Relaxed surfaces of ZrTaCN (P4/mmm)

Miller indices refer to the conventional cell with roughly a = 3.2 Å, c = 4.5 Å. A slab's termination, or an adsorbate's site, needn't be the most stable one. Unless it was free, the lattice is the bulk crystal's, which may come from another functional.

A (001) slab (2 C, 2 N, 2 Ta and 2 Zr atoms), relaxed in RPBE with the first 4 atoms held:
8
Lattice="3.2114 0 0 0 3.2114 0 0 0 21.8856" pbc="T T F"
N 1.606 1.606 6.234
Zr 0 0 6.36
C 0 0 8.545
Ta 1.606 1.606 8.545
Zr 0 0 10.814
N 1.606 1.606 10.862
Ta 1.606 1.606 12.985
C 0 0 13.21

A (001) slab with H added as an adsorbate (8 C, 1 H, 8 N, 8 Ta and 8 Zr atoms), relaxed in RPBE with the first 16 atoms held:
33
Lattice="6.4228 0 0 0 6.4228 0 0 0 21.8856" pbc="T T F"
N 1.606 1.606 6.234
N 4.817 1.606 6.234
N 1.606 4.817 6.234
N 4.817 4.817 6.234
Zr 0 0 6.36
Zr 3.211 0 6.36
Zr 0 3.211 6.36
Zr 3.211 3.211 6.36
C 0 0 8.545
C 3.211 0 8.545
Ta 1.606 1.606 8.545
Ta 4.817 1.606 8.545
C 0 3.211 8.545
C 3.211 3.211 8.545
Ta 1.606 4.817 8.545
Ta 4.817 4.817 8.545
Zr 0.022 3.233 10.822
Zr 3.19 3.233 10.822
N 1.606 4.817 10.794
Zr 0.022 6.401 10.822
Zr 3.19 6.401 10.822
N 1.606 1.606 10.899
N 4.817 1.606 10.9
N 4.817 4.817 10.899
Ta 1.606 1.606 13.02
Ta 4.817 1.606 12.984
Ta 4.817 4.817 13.02
C 3.22 0.008 13.212
C 6.415 0.008 13.212
C 3.22 3.203 13.212
C 6.415 3.203 13.212
Ta 1.606 4.817 13.27
H 1.606 4.817 15.056

A (001) slab with H added as an adsorbate (8 C, 1 H, 8 N, 8 Ta and 8 Zr atoms), relaxed in RPBE with the first 16 atoms held:
33
Lattice="6.4228 0 0 0 6.4228 0 0 0 21.8856" pbc="T T F"
C 0 0 6.164
C 3.211 0 6.164
C 0 3.211 6.164
C 3.211 3.211 6.164
Ta 1.606 1.606 6.401
Ta 4.817 1.606 6.401
Ta 1.606 4.817 6.401
Ta 4.817 4.817 6.401
Zr 0 0 8.545
Zr 3.211 0 8.545
N 1.606 1.606 8.545
N 4.817 1.606 8.545
Zr 0 3.211 8.545
Zr 3.211 3.211 8.545
N 1.606 4.817 8.545
N 4.817 4.817 8.545
Ta 1.57 1.57 10.818
Ta 4.852 1.57 10.818
C 3.211 3.211 10.844
Ta 1.57 4.852 10.818
Ta 4.852 4.852 10.818
C 0 0 10.86
C 3.211 0 10.854
C 0 3.211 10.854
Zr 3.211 0 13.035
Zr 0 3.211 13.035
Zr 3.211 3.211 12.994
N 1.617 1.617 13.098
N 4.805 1.617 13.097
N 1.617 4.805 13.097
N 4.805 4.805 13.096
Zr 6.422 6.422 13.208
H 0.007 0.007 15.173
